Relaxed point defects in CoC6N6H3 (P-31m)

Each is one defect in a periodic cell, named by the atoms that it adds and removes. Nearby atoms may have rearranged, and its site needn't be the most stable one. Unless it was free, the lattice is the bulk crystal's, which may come from another functional.

B in place of one C atom (BC35Co6H18N36, charge -1), loosely relaxed in r2SCAN:
96
Lattice="9.6097 5.5482 0 0 11.0963 0 0 0 11.1969" pbc="T T T"
Co 3.245 5.548 0.02
B 1.455 11.101 0.952
C 2.483 4.235 1.105
C 4.761 5.549 1.1
C 8.835 6.842 1.065
C 2.484 6.863 1.104
C 5.636 9.796 1.105
C 7.903 11.097 1.061
C 5.639 12.398 1.107
C 8.834 15.351 1.065
N 2.492 11.107 1.635
N 2.008 3.441 1.803
N 5.677 5.55 1.811
N 8.429 7.636 1.81
N 2.012 7.658 1.802
N 5.203 9.015 1.843
N 8.832 11.098 1.753
N 5.207 13.179 1.845
N 8.428 14.557 1.81
H 3.093 11.104 2.455
H 8.075 8.278 2.749
H 8.075 13.914 2.749
H 1.611 2.733 2.801
H 6.43 5.548 2.822
H 1.613 8.367 2.8
H 4.796 8.361 2.81
H 9.57 11.096 2.78
H 4.796 13.833 2.809
N 1.212 2.086 3.774
N 4.377 3.44 3.797
N 0.69 5.547 3.782
N 7.183 5.545 3.819
N 4.381 7.659 3.799
N 1.214 9.014 3.771
N 7.666 8.989 3.811
N 7.669 13.202 3.812
N 3.955 11.089 4.045
C 0.763 1.305 4.501
C 3.888 4.234 4.486
C 1.604 5.549 4.493
C 8.101 5.547 4.526
C 3.889 6.865 4.487
C 0.764 9.794 4.499
C 7.231 9.783 4.538
C 7.232 12.408 4.537
C 4.953 11.094 4.641
Co 3.118 5.549 5.565
Co 0.007 11.096 5.604
Co 6.515 11.095 5.657
C 4.65 5.55 6.601
C 2.393 4.234 6.683
C 2.395 6.866 6.681
C 8.863 6.859 6.705
C 5.743 9.782 6.732
C 1.525 11.099 6.678
C 8.039 11.097 6.721
C 5.744 12.409 6.732
C 8.865 15.332 6.704
N 5.601 5.55 7.264
N 1.97 3.441 7.419
N 8.407 7.639 7.43
N 1.972 7.659 7.417
N 5.249 8.989 7.419
N 2.435 11.1 7.393
N 8.955 11.099 7.431
N 5.252 13.201 7.42
N 8.41 14.551 7.429
H 0.058 5.549 8.428
H 6.335 5.545 8.397
H 4.839 8.321 8.381
H 8.015 8.312 8.41
H 3.207 11.097 8.389
H 4.841 13.87 8.382
H 8.019 13.88 8.41
H 1.575 2.723 8.5
H 1.576 8.375 8.499
N 1.21 2.087 9.425
N 4.431 3.451 9.386
N 6.991 5.543 9.354
N 4.431 7.645 9.386
N 1.209 9.01 9.425
N 7.618 8.992 9.406
N 3.97 11.095 9.378
N 7.623 13.202 9.408
N 0.788 5.546 9.476
C 7.922 5.546 10.046
C 0.688 1.294 10.094
C 3.987 4.236 10.114
C 3.988 6.858 10.114
C 0.688 9.803 10.094
C 7.144 9.783 10.109
C 4.87 11.096 10.107
C 7.147 12.411 10.11
C 1.723 5.547 10.161
Co 9.467 5.549 11.104
Co 6.384 11.098 11.193

B in place of one C atom (BC35Co6H18N36, charge +1), loosely relaxed in r2SCAN:
96
Lattice="9.6097 5.5482 0 0 11.0963 0 0 0 11.1969" pbc="T T T"
Co 3.232 5.61 0.028
Co 6.457 11.113 0.007
C 2.517 7.04 0.933
H 2.416 11.003 0.952
N 8.184 14.95 1.047
C 2.442 4.316 1.128
C 4.739 5.56 1.095
C 5.735 9.802 1.099
N 1.513 10.558 1.056
C 7.97 11.195 1.091
C 5.661 12.396 1.106
C 8.872 6.75 1.185
C 9.304 14.663 1.241
N 2.067 8.038 1.343
B 1.253 9.252 1.297
N 1.984 3.502 1.815
N 5.662 5.512 1.785
N 5.262 9.015 1.8
N 8.871 11.276 1.816
N 5.157 13.147 1.829
N 8.455 7.561 1.901
H 6.404 5.387 2.557
H 4.843 8.438 2.608
H 0.008 5.665 2.838
H 8.091 8.273 2.807
H 4.736 13.771 2.828
H 1.61 2.759 2.861
N 7.378 5.198 3.741
N 1.266 2.107 3.79
N 4.363 3.338 3.832
N 0.746 5.605 3.834
N 4.203 7.588 3.761
N 7.674 9.042 3.794
N 3.954 10.984 3.836
H 7.446 14.486 3.793
H 2.62 8.547 4.022
N 7.376 13.495 4.069
N 1.764 9.057 4.28
C 0.829 1.33 4.526
C 3.906 4.124 4.549
C 8.252 5.423 4.478
C 3.88 6.74 4.494
C 7.211 9.838 4.501
C 4.89 11.051 4.528
C 1.649 5.495 4.552
C 7.05 12.537 4.633
C 1.06 9.836 4.765
Co 3.168 5.444 5.624
Co 0.084 11.132 5.634
Co 6.43 11.113 5.616
C 8.862 6.908 6.648
C 5.691 9.77 6.647
C 4.709 5.481 6.666
C 2.449 6.795 6.683
C 7.952 11.125 6.711
C 8.859 15.39 6.704
C 2.422 4.183 6.769
C 1.531 11.235 6.8
C 5.613 12.361 6.756
N 5.646 5.532 7.346
N 1.996 7.637 7.337
N 5.214 8.965 7.328
N 8.404 7.708 7.351
N 8.866 11.135 7.422
N 8.317 14.597 7.356
N 1.969 3.439 7.531
N 2.438 11.257 7.517
N 5.139 13.125 7.487
H 1.556 8.35 8.262
H 4.864 8.337 8.251
H 9.579 11.142 8.342
H 1.62 2.851 8.437
H 6.399 5.629 8.371
H 8.015 8.397 8.415
H 4.782 13.787 8.407
H 7.911 13.873 8.435
H 3.155 11.178 8.469
N 1.106 9.062 9.2
N 4.469 7.639 9.345
N 7.125 5.703 9.368
N 7.659 9.036 9.364
N 7.574 13.227 9.36
N 4.392 3.441 9.462
N 0.785 5.604 9.451
N 3.952 11.075 9.517
N 1.192 2.112 9.59
C 0.603 9.84 9.896
C 1.714 5.594 10.146
C 8.022 5.657 10.1
C 4.02 6.856 10.073
C 7.221 9.817 10.098
C 7.155 12.436 10.093
C 3.949 4.251 10.164
C 4.912 11.08 10.166
C 0.719 1.281 10.25
Co 9.52 16.578 11.16

B in place of one C atom (BC35Co6H18N36, charge +3), loosely relaxed in r2SCAN:
96
Lattice="9.6097 5.5482 0 0 11.0963 0 0 0 11.1969" pbc="T T T"
Co 0.879 11.268 0.439
C 7.76 15.284 0.582
C 2.554 7.057 0.796
B 1.937 9.529 0.9
C 7.913 11.173 1.034
C 5.595 12.424 1.039
C 2.414 4.305 1.131
C 4.665 5.586 1.053
N 2.276 8.141 1.146
C 5.669 9.801 1.069
C 9.468 6.952 1.314
N 8.063 14.698 1.536
N 2.005 10.686 1.652
N 8.854 11.226 1.703
N 5.127 13.216 1.745
N 5.58 5.643 1.767
N 8.721 7.684 1.824
N 5.22 9.001 1.774
N 2.022 3.542 1.908
H 9.581 11.29 2.498
H 4.859 8.375 2.701
H 4.769 2.815 2.754
H 1.716 2.882 2.854
H 6.479 5.682 2.923
H 8.077 8.471 2.939
H 3.08 11.058 2.976
H 7.794 13.888 3.064
N 4.445 3.485 3.75
N 0.933 5.902 3.694
N 7.634 9.081 3.737
N 3.84 11.098 3.719
N 7.209 5.666 3.772
H 1.074 7.738 3.803
N 4.433 7.694 3.784
N 7.505 13.277 3.846
N 1.359 2.137 3.905
N 0.955 8.729 4.058
C 1.792 5.676 4.449
C 7.111 9.836 4.437
C 4.756 11.099 4.425
C 3.997 4.272 4.471
C 8.113 5.652 4.495
C 4.013 6.888 4.503
C 7.035 12.452 4.503
C 0.84 1.329 4.557
C 0.641 9.7 4.607
Co 6.287 11.104 5.525
Co 3.255 5.568 5.582
Co 9.609 5.571 5.603
C 2.474 4.242 6.629
C 4.78 5.55 6.635
C 5.588 9.76 6.593
C 7.801 11.106 6.636
C 2.468 6.862 6.652
C 8.911 6.88 6.722
C 1.503 11.079 6.692
C 5.53 12.386 6.655
C 8.8 15.404 6.711
N 2.017 3.453 7.336
N 5.733 5.565 7.286
N 1.954 7.657 7.314
N 5.193 8.94 7.306
N 2.412 11.048 7.41
N 8.71 11.106 7.356
N 5.109 13.168 7.398
N 8.335 14.627 7.436
N 8.474 7.622 7.498
H 6.43 5.593 8.043
H 1.579 8.278 8.068
H 1.728 2.862 8.218
H 4.866 8.282 8.22
H 3.187 11.028 8.375
H 9.546 11.087 8.366
H 4.754 13.832 8.409
H 7.956 13.901 8.409
H 8.049 8.328 8.561
N 0.734 5.536 9.302
N 4.462 7.527 9.271
N 4.396 3.423 9.401
N 3.981 11.003 9.371
N 7.587 13.21 9.37
N 1.467 2.157 9.514
N 7.648 8.968 9.463
N 1.176 9.115 9.512
N 7.215 5.423 9.652
C 1.634 5.522 10.034
C 3.974 6.757 9.987
C 3.908 4.196 10.114
C 7.173 9.785 10.129
C 4.896 11.05 10.081
C 7.122 12.406 10.065
C 1.319 1.42 10.403
C 7.45 4.865 10.642
C 1.315 9.608 10.564
Co 3.154 5.548 11.155
Co 6.395 11.106 11.178

B in place of one C atom (BC35Co6H18N36, atomic moments summing to 0.9 μB), loosely relaxed in r2SCAN:
96
Lattice="9.6097 5.5482 0 0 11.0963 0 0 0 11.1969" pbc="T T T"
Co 3.262 5.587 0.07
Co 9.444 5.665 0.135
B 1.775 9.487 0.598
C 2.654 7.125 0.885
C 7.966 11.17 1.047
C 4.777 5.578 1.143
N 2.361 8.229 1.146
C 5.731 9.826 1.094
N 1.482 10.686 1.132
C 5.654 12.387 1.051
C 8.595 15.447 1.134
C 2.466 4.325 1.171
C 8.794 7.059 1.193
N 1.995 3.502 1.835
N 5.27 9.074 1.84
N 8.881 11.219 1.754
N 5.159 13.148 1.769
N 8.171 14.607 1.818
N 5.685 5.6 1.86
N 8.364 7.909 1.859
H 1.736 10.973 2.07
H 4.827 8.496 2.649
H 9.608 11.182 2.735
H 1.623 2.792 2.753
H 8.052 8.45 2.797
H 4.775 13.792 2.838
H 7.879 13.981 2.765
H 6.442 5.605 2.861
N 1.24 2.059 3.746
N 4.172 7.672 3.743
N 4.428 3.333 3.797
N 0.777 5.584 3.757
N 7.198 5.603 3.855
H 2.453 8.515 3.856
N 3.886 11.026 3.937
N 7.569 13.285 3.884
N 7.655 9.071 3.974
N 1.606 9.027 4.132
C 3.888 6.787 4.446
C 0.797 1.301 4.499
C 3.963 4.133 4.491
C 1.686 5.473 4.468
C 8.135 5.568 4.532
C 7.156 9.889 4.626
C 4.838 11.118 4.603
C 7.101 12.495 4.593
C 0.929 9.804 4.656
Co 3.204 5.451 5.547
Co 0.036 11.102 5.609
Co 6.372 11.183 5.687
C 4.739 5.473 6.611
C 2.43 6.76 6.575
C 2.466 4.151 6.67
C 8.888 6.878 6.666
C 5.628 9.827 6.703
C 1.518 11.132 6.735
C 8.844 15.354 6.689
C 7.894 11.186 6.762
C 5.577 12.474 6.751
N 1.906 7.609 7.16
N 5.678 5.492 7.292
N 5.183 8.958 7.325
N 2.019 3.377 7.411
N 8.438 7.673 7.376
N 8.83 11.15 7.443
N 8.363 14.56 7.382
N 2.418 11.106 7.46
N 5.104 13.253 7.463
H 1.509 8.234 7.983
H 4.87 8.292 8.204
H 9.557 11.121 8.306
H 8.056 8.331 8.372
H 3.165 11.069 8.392
H 4.769 13.834 8.395
H 7.958 13.884 8.449
H 6.524 5.531 8.458
H 1.609 2.622 8.649
N 1.176 8.906 9.213
N 4.489 7.544 9.315
N 7.198 5.566 9.356
N 7.671 8.995 9.368
N 3.987 11.021 9.424
N 7.6 13.244 9.392
N 1.263 2.038 9.511
N 0.829 5.569 9.452
N 4.409 3.396 9.55
C 8.073 5.606 10.119
C 4.058 6.778 10.071
C 7.223 9.789 10.084
C 4.923 11.053 10.107
C 7.161 12.43 10.089
C 0.756 1.272 10.221
C 3.968 4.214 10.241
C 1.741 5.572 10.17
C 1.365 9.202 10.318
Co 6.455 11.098 11.166

B in place of one C atom (BC35Co6H18N36, charge +2, atomic moments summing to 0.9 μB), loosely relaxed in r2SCAN:
96
Lattice="9.6097 5.5482 0 0 11.0963 0 0 0 11.1969" pbc="T T T"
Co 0.94 11.373 0.405
C 7.844 15.313 0.583
C 2.59 7.067 0.756
B 1.958 9.558 0.944
C 7.929 11.185 1.035
C 4.703 5.57 1.064
N 2.299 8.159 1.053
C 5.676 9.826 1.08
C 5.606 12.421 1.079
C 2.444 4.31 1.154
C 9.537 7.074 1.294
N 8.127 14.716 1.536
N 1.973 10.635 1.735
N 8.876 11.244 1.696
N 5.616 5.626 1.779
N 8.758 7.756 1.826
N 5.22 9.037 1.792
N 5.135 13.188 1.811
N 2.048 3.551 1.934
H 9.601 11.305 2.494
H 4.863 8.411 2.737
H 2.402 10.85 2.651
H 4.762 2.772 2.831
H 8.147 8.455 2.836
H 1.714 2.866 2.937
H 6.484 5.669 2.893
H 7.798 13.88 3.058
N 0.948 5.923 3.694
N 7.666 9.087 3.696
N 4.442 3.459 3.81
N 7.227 5.659 3.763
H 1.082 7.743 3.834
N 4.465 7.702 3.786
N 7.513 13.268 3.836
N 1.345 2.166 3.915
N 3.763 10.993 3.973
N 0.956 8.729 4.105
C 7.158 9.836 4.418
C 3.994 4.272 4.503
C 1.806 5.704 4.452
C 8.13 5.652 4.486
C 4.041 6.906 4.513
C 4.776 11.046 4.544
C 7.058 12.434 4.496
C 0.842 1.351 4.566
C 0.66 9.713 4.637
Co 6.373 11.094 5.548
Co 0.006 0.044 5.612
Co 3.259 5.588 5.59
C 2.433 4.26 6.604
C 5.672 9.75 6.594
C 7.91 11.107 6.636
C 4.769 5.532 6.652
C 2.489 6.872 6.681
C 8.857 6.905 6.688
C 1.502 11.109 6.705
C 5.591 12.355 6.667
C 8.813 15.423 6.72
N 1.92 3.457 7.261
N 5.722 5.517 7.305
N 5.242 8.93 7.287
N 8.356 7.644 7.427
N 1.992 7.655 7.373
N 2.406 11.059 7.425
N 8.817 11.114 7.359
N 5.131 13.127 7.396
N 8.356 14.638 7.44
H 6.404 5.544 8.074
H 1.634 8.264 8.155
H 4.935 8.29 8.158
H 1.474 2.761 8.319
H 4.763 13.737 8.322
H 0.001 5.534 8.366
H 3.16 11.043 8.359
H 7.978 13.904 8.417
H 7.973 8.355 8.489
N 1.152 2.16 9.276
N 0.778 5.522 9.337
N 4.533 7.489 9.274
N 4.371 3.361 9.422
N 7.614 9.005 9.413
N 3.971 11.027 9.396
N 7.604 13.216 9.37
N 1.237 9.127 9.548
N 7.235 5.422 9.653
C 4.033 6.721 9.986
C 0.985 1.408 10.144
C 3.916 4.154 10.137
C 1.687 5.507 10.057
C 7.161 9.811 10.109
C 4.889 11.073 10.103
C 7.13 12.425 10.073
C 1.319 9.761 10.531
C 7.514 4.886 10.643
Co 3.194 5.537 11.171
Co 6.403 11.125 11.183
